Relaxed surfaces of NbV2C (Cmcm)

Miller indices refer to the conventional cell with roughly a = 3.1 Å, b = 8.9 Å, c = 6.9 Å. A slab's termination, or an adsorbate's site, needn't be the most stable one. Unless it was free, the lattice is the bulk crystal's, which may come from another functional.

A (010) slab (6 C, 6 Nb and 12 V atoms), relaxed in r2SCAN:
24
Lattice="3.0877 0 0 0 6.9149 0 0 0 27.934" pbc="T T F"
C 0 5.186 7.769
V 1.544 3.869 8.052
V 1.544 6.503 8.052
Nb 0 1.729 9.202
Nb 0 5.186 9.992
V 1.544 0.408 10.886
V 1.544 3.05 10.886
C 0 1.729 11.7
C 1.544 5.186 11.854
V 0 3.839 12.579
V 0 6.534 12.579
Nb 1.544 1.729 13.59
Nb 1.544 5.186 14.344
V 0 0.381 15.355
V 0 3.076 15.355
C 1.544 1.729 16.08
C 0 5.186 16.234
V 1.544 3.865 17.048
V 1.544 6.507 17.048
Nb 0 1.729 17.942
Nb 0 5.186 18.732
V 1.544 0.411 19.882
V 1.544 3.046 19.882
C 0 1.729 20.165

A (021) slab (6 C, 6 Nb and 12 V atoms), relaxed in r2SCAN:
24
Lattice="3.0877 0 0 1.5438 8.2159 0 0 0 24.7593" pbc="T T F"
Nb 3.088 0.117 7.47
V 3.088 5.946 7.655
V 1.544 2.278 8.119
C 1.544 4.668 8.075
V 3.088 3.81 9.141
C 3.088 1.592 9.509
V 1.544 0.049 9.552
Nb 1.544 5.978 9.952
Nb 1.544 2.588 11.128
V 3.088 0.292 11.403
C 3.088 6.989 11.524
V 3.088 4.698 11.883
V 1.544 6.254 12.876
C 1.544 3.962 13.235
V 3.088 2.443 13.356
Nb 1.544 0.147 13.632
Nb 3.088 4.973 14.807
V 1.544 2.686 15.208
C 3.088 1.143 15.25
V 1.544 7.142 15.618
V 1.544 0.458 16.641
C 3.088 6.284 16.685
V 1.544 5.005 17.104
Nb 3.088 2.619 17.289

A (041) slab (10 C, 10 Nb and 20 V atoms), relaxed in r2SCAN:
40
Lattice="3.0877 0 0 1.5438 14.5241 0 0 0 24.5672" pbc="T T F"
V 1.544 12.682 7.447
V 1.544 1.721 7.815
C 3.088 0.401 7.909
Nb 3.088 7.782 8.073
Nb 3.088 4.146 8.244
V 1.544 10.09 8.204
C 3.088 11.624 8.595
V 3.088 13.829 8.764
V 1.544 6.05 9.439
C 1.544 8.361 9.695
V 3.088 9.869 9.999
Nb 3.088 1.211 10.063
V 1.544 3.518 10.244
Nb 1.544 12.15 10.373
C 3.088 5.025 10.625
V 3.088 7.305 10.836
V 3.088 13.995 11.611
C 1.544 1.778 11.842
V 3.088 3.287 12.094
Nb 1.544 9.132 12.124
Nb 1.544 5.584 12.443
V 3.088 11.43 12.473
C 1.544 12.938 12.726
V 3.088 0.721 12.956
V 3.088 7.411 13.731
C 3.088 9.691 13.943
Nb 1.544 2.566 14.194
V 1.544 11.198 14.323
Nb 3.088 13.505 14.505
V 3.088 4.848 14.568
C 1.544 6.355 14.873
V 1.544 8.666 15.128
V 3.088 0.887 15.803
C 3.088 3.092 15.972
Nb 3.088 10.57 16.323
V 1.544 4.626 16.364
Nb 3.088 6.935 16.494
C 3.088 14.315 16.658
V 1.544 12.995 16.752
V 1.544 2.034 17.121

A (130) slab (10 C, 10 Nb and 20 V atoms), relaxed in r2SCAN:
40
Lattice="6.4137 0 0 0 6.9149 0 0 0 24.5044" pbc="T T F"
C 1.54 5.186 7.575
Nb 3.865 5.186 7.782
V 6.215 3.927 7.939
V 6.215 6.445 7.939
V 2.086 0.322 8.041
V 2.086 3.136 8.041
Nb 4.427 1.729 8.338
C 0.588 1.729 8.619
C 5.683 5.186 9.56
Nb 1.685 5.186 9.881
V 4.019 3.854 10.033
V 4.019 6.518 10.033
V 6.297 0.39 10.163
V 6.297 3.068 10.163
Nb 2.224 1.729 10.402
C 4.654 1.729 10.681
C 3.434 5.186 11.661
Nb 5.865 5.186 11.992
V 1.799 3.848 12.208
V 1.799 6.524 12.208
V 4.064 0.391 12.297
V 4.064 3.067 12.297
Nb 6.412 1.729 12.512
C 2.429 1.729 12.844
C 1.209 5.186 13.824
Nb 3.638 5.186 14.102
V 5.98 3.847 14.341
V 5.98 6.525 14.341
V 1.843 0.397 14.472
V 1.843 3.061 14.472
Nb 4.178 1.729 14.623
C 0.18 1.729 14.945
C 5.275 5.186 15.886
Nb 1.436 5.186 16.167
V 3.777 3.779 16.463
V 3.777 6.593 16.463
V 6.062 0.47 16.566
V 6.062 2.988 16.566
Nb 1.998 1.729 16.723
C 4.323 1.729 16.929
